Relaxed surfaces of Ni2FeCrB4 (Pmm2)

Miller indices refer to the conventional cell with roughly a = 2.9 Å, b = 3.0 Å, c = 7.5 Å. A slab's termination, or an adsorbate's site, needn't be the most stable one. Unless it was free, the lattice is the bulk crystal's, which may come from another functional.

A (111) slab (48 B, 12 Cr, 12 Fe and 24 Ni atoms), relaxed in r2SCAN with the first 32 atoms held:
96
Lattice="7.9744 0 0 2.1693 8.0497 0 0 0 25.0357" pbc="T T F"
B 3.881 1.122 11.153
B 7.872 1.121 11.154
B 4.966 5.147 11.153
B 8.957 5.146 11.154
Fe 0.947 2.997 11.301
Cr 4.914 3.002 11.295
Fe 2.032 7.022 11.301
Cr 5.998 7.027 11.295
Ni 1.871 0.589 11.728
Ni 5.881 0.583 11.735
Ni 2.956 4.614 11.728
Ni 6.966 4.608 11.735
B 2.92 2.465 11.876
B 6.909 2.465 11.877
B 4.005 6.49 11.876
B 7.994 6.49 11.877
B 3.881 3.29 13.159
B 7.872 3.289 13.16
B 4.966 7.315 13.159
B 8.957 7.314 13.16
Cr 3.829 1.146 13.302
Fe 7.837 1.14 13.308
Cr 4.914 5.171 13.302
Fe 8.921 5.165 13.308
Ni 1.871 2.757 13.735
Ni 5.881 2.751 13.741
Ni 2.956 6.782 13.735
Ni 6.966 6.776 13.741
B 1.836 0.608 13.882
B 5.824 0.608 13.883
B 2.92 4.633 13.882
B 6.909 4.633 13.883
B 1.049 0.793 7.205
B 5.001 0.864 7.181
B 2.134 4.818 7.205
B 6.085 4.889 7.181
Fe 2.048 2.743 7.317
Cr 6.041 2.749 7.306
Fe 3.132 6.768 7.317
Cr 7.126 6.774 7.306
Ni 2.967 0.342 7.724
Ni 6.981 0.321 7.692
B 4.023 2.175 7.737
B 8.089 2.161 7.744
Ni 8.065 4.346 7.692
Ni 4.052 4.367 7.724
B 5.108 6.2 7.737
B 9.174 6.186 7.744
B 0.974 2.976 9.121
B 4.931 2.997 9.133
B 2.059 7 9.121
B 6.016 7.022 9.133
Fe 0.947 0.826 9.326
Cr 4.926 0.855 9.292
Fe 2.032 4.851 9.326
Cr 6.01 4.879 9.292
Ni 2.964 2.438 9.735
Ni 6.972 2.44 9.732
Ni 4.048 6.463 9.735
Ni 8.056 6.465 9.732
B 2.914 0.304 9.866
B 6.914 0.294 9.86
B 3.999 4.329 9.866
B 7.999 4.319 9.86
B 2.792 1.431 15.161
B 6.801 1.42 15.165
B 7.885 5.445 15.165
B 3.876 5.456 15.161
Cr 3.839 3.293 15.341
Fe 7.843 3.304 15.304
Cr 4.923 7.318 15.341
Fe 8.928 7.328 15.304
Ni 0.807 0.873 15.702
Ni 4.806 0.88 15.716
Ni 1.891 4.898 15.702
Ni 5.891 4.905 15.716
B 1.838 2.778 15.951
B 5.898 2.755 15.955
B 2.922 6.803 15.951
B 6.982 6.78 15.955
Cr 2.807 1.37 17.306
Fe 6.78 1.368 17.277
Cr 3.891 5.395 17.306
Fe 7.864 5.393 17.277
B 6.848 3.54 17.367
B 2.796 3.558 17.388
B 3.88 7.583 17.388
B 7.933 7.565 17.367
Ni 0.835 2.977 17.678
Ni 4.855 3.008 17.668
Ni 1.92 7.002 17.678
Ni 5.94 7.033 17.668
B 0.731 0.899 17.834
B 1.816 4.924 17.834
B 4.821 0.907 17.852
B 5.905 4.932 17.852

A (001) slab (16 B, 4 Cr, 4 Fe and 8 Ni atoms), relaxed in r2SCAN with the first 16 atoms held:
32
Lattice="2.954 0 0 0 5.882 0 0 0 27.5272" pbc="T T F"
Ni 0 0 10.871
Ni 0 2.941 10.871
B 1.477 1.471 11.393
B 1.477 4.412 11.393
B 0 1.471 12.43
B 0 4.412 12.43
Fe 1.477 0 12.975
Fe 1.477 2.941 12.975
Ni 0 1.471 14.552
Ni 0 4.412 14.552
B 1.477 0 15.098
B 1.477 2.941 15.098
B 0 0 16.132
B 0 2.941 16.132
Cr 1.477 1.471 16.659
Cr 1.477 4.412 16.659
Ni 0 1.471 7.199
Ni 0 4.412 7.199
B 1.477 0 7.661
B 1.477 2.941 7.661
B 0 0 8.681
B 0 2.941 8.681
Cr 1.477 1.471 9.241
Cr 1.477 4.412 9.241
Ni 0 0 18.275
Ni 0 2.941 18.275
B 1.477 1.471 18.853
B 1.477 4.412 18.853
B 0 1.471 19.904
B 0 4.412 19.904
Fe 1.477 0 20.356
Fe 1.477 2.941 20.356

A (110) slab (40 B, 10 Cr, 10 Fe and 20 Ni atoms), relaxed in r2SCAN with the first 32 atoms held:
80
Lattice="8.3368 0 0 4.1684 7.4123 0 0 0 23.6589" pbc="T T F"
B 4.15 4.176 10.266
B 8.318 4.176 10.266
Cr 6.234 4.703 10.266
Cr 10.403 4.703 10.266
Ni 4.15 6.327 10.266
Ni 8.318 6.327 10.266
B 6.234 6.85 10.266
B 10.403 6.85 10.266
B 1.019 0.474 11.308
B 5.188 0.474 11.308
Fe 3.103 1.019 11.308
Fe 7.272 1.019 11.308
Ni 5.188 2.596 11.308
Ni 9.356 2.596 11.308
B 3.103 3.142 11.308
B 7.272 3.142 11.308
B 6.225 4.176 12.35
B 10.393 4.176 12.35
Cr 4.141 4.703 12.35
Cr 8.309 4.703 12.35
Ni 6.225 6.327 12.35
Ni 10.393 6.327 12.35
B 4.141 6.85 12.35
B 8.309 6.85 12.35
B 3.094 0.474 13.393
B 7.263 0.474 13.393
Fe 1.01 1.019 13.393
Fe 5.178 1.019 13.393
Ni 3.094 2.596 13.393
Ni 7.263 2.596 13.393
B 5.178 3.142 13.393
B 9.347 3.142 13.393
B 1.051 0.579 7.202
B 5.22 0.579 7.202
Fe 3.077 1.052 7.231
Fe 7.246 1.052 7.231
Ni 5.156 2.605 7.24
Ni 9.324 2.605 7.24
B 3.12 3.086 7.183
B 7.288 3.086 7.183
B 6.229 4.18 8.03
B 10.397 4.18 8.03
B 4.16 6.903 8.057
B 8.328 6.903 8.057
Cr 4.113 4.723 8.206
Cr 8.281 4.723 8.206
Ni 6.205 6.34 8.172
Ni 10.373 6.34 8.172
B 3.126 0.456 9.217
B 7.294 0.456 9.217
B 5.22 3.136 9.205
B 9.388 3.136 9.205
Fe 1.03 1.012 9.266
Fe 5.198 1.012 9.266
Ni 3.111 2.603 9.29
Ni 7.28 2.603 9.29
B 4.124 4.141 14.43
B 8.293 4.141 14.43
Cr 6.238 4.711 14.415
Cr 10.406 4.711 14.415
Ni 4.15 6.323 14.391
Ni 8.318 6.323 14.391
B 6.219 6.893 14.467
B 10.387 6.893 14.467
Fe 3.139 1.01 15.455
Fe 7.307 1.01 15.455
Ni 5.204 2.628 15.47
Ni 9.373 2.628 15.47
B 1.026 0.539 15.623
B 5.194 0.539 15.623
B 3.095 3.113 15.618
B 7.264 3.113 15.618
Ni 6.214 6.315 16.423
Ni 10.382 6.315 16.423
B 6.254 4.213 16.473
B 10.422 4.213 16.473
Cr 4.153 4.77 16.481
Cr 8.321 4.77 16.481
B 4.092 6.895 16.465
B 8.26 6.895 16.465

A (112) slab (48 B, 12 Cr, 12 Fe and 24 Ni atoms), relaxed in r2SCAN with the first 36 atoms held:
96
Lattice="8.3368 0 0 0.0184 8.5039 0 0 0 24.6711" pbc="T T F"
B 1.047 3.249 10.265
B 5.215 3.249 10.265
B 1.056 8.406 10.773
B 5.224 8.406 10.773
Ni 2.093 6.536 10.917
Ni 6.262 6.536 10.917
Fe 3.122 0.377 11.041
Fe 7.29 0.377 11.041
B 4.178 6.992 11.174
B 8.346 6.992 11.174
B 4.168 3.64 11.68
B 8.337 3.64 11.68
Ni 1.038 1.752 11.814
Ni 5.206 1.752 11.814
Cr 2.084 4.099 11.938
Cr 6.253 4.099 11.938
B 3.122 2.228 12.081
B 7.29 2.228 12.081
B 3.131 7.384 12.59
B 7.299 7.384 12.59
Ni 4.168 5.515 12.734
Ni 8.337 5.515 12.734
Fe 1.047 7.86 12.857
Fe 5.215 7.86 12.857
B 2.084 5.97 12.99
B 6.253 5.97 12.99
B 2.075 2.618 13.496
B 6.243 2.618 13.496
Ni 3.113 0.731 13.63
Ni 7.281 0.731 13.63
Cr 4.159 3.078 13.755
Cr 8.328 3.078 13.755
B 1.028 1.206 13.898
B 5.197 1.206 13.898
B 1.038 6.363 14.407
B 5.206 6.363 14.407
B 1.07 1.988 7.225
B 5.238 1.988 7.225
Fe 3.105 2.423 7.429
Fe 7.274 2.423 7.429
Ni 2.047 0.153 7.455
Ni 6.215 0.153 7.455
B 4.161 0.689 7.519
B 8.329 0.689 7.519
B 4.174 5.624 8.056
B 8.343 5.624 8.056
Ni 1.021 3.772 8.193
Ni 5.189 3.772 8.193
Cr 2.065 6.12 8.295
Cr 6.233 6.12 8.295
B 3.136 4.287 8.354
B 7.304 4.287 8.354
Ni 4.156 7.575 8.821
Ni 8.325 7.575 8.821
B 3.141 0.967 8.979
B 7.309 0.967 8.979
Fe 1.024 1.401 9.314
Fe 5.192 1.401 9.314
B 2.09 8.033 9.371
B 6.258 8.033 9.371
B 2.1 4.631 9.848
B 6.268 4.631 9.848
Ni 3.134 2.791 10.022
Ni 7.302 2.791 10.022
Cr 4.173 5.137 10.12
Cr 8.341 5.137 10.12
Ni 2.073 4.494 14.526
Ni 6.242 4.494 14.526
Fe 3.122 6.828 14.66
Fe 7.291 6.828 14.66
B 4.149 4.968 14.85
B 8.318 4.968 14.85
B 4.157 1.635 15.319
B 8.326 1.635 15.319
Ni 1.032 8.226 15.396
Ni 5.201 8.226 15.396
B 3.106 0.181 15.723
B 7.275 0.181 15.723
Cr 2.092 2.06 15.656
Cr 6.26 2.06 15.656
Ni 4.161 3.54 16.316
Ni 8.33 3.54 16.316
B 3.134 5.318 16.382
B 7.303 5.318 16.382
Fe 1.087 5.84 16.464
Fe 5.255 5.84 16.464
B 2.046 3.937 16.584
B 6.214 3.937 16.584
B 2.062 0.441 17.144
B 6.23 0.441 17.144
Ni 3.185 7.252 17.183
Ni 7.354 7.252 17.183
Cr 0.036 1.136 17.422
Cr 4.204 1.136 17.422
B 1.038 7.629 17.455
B 5.206 7.629 17.455
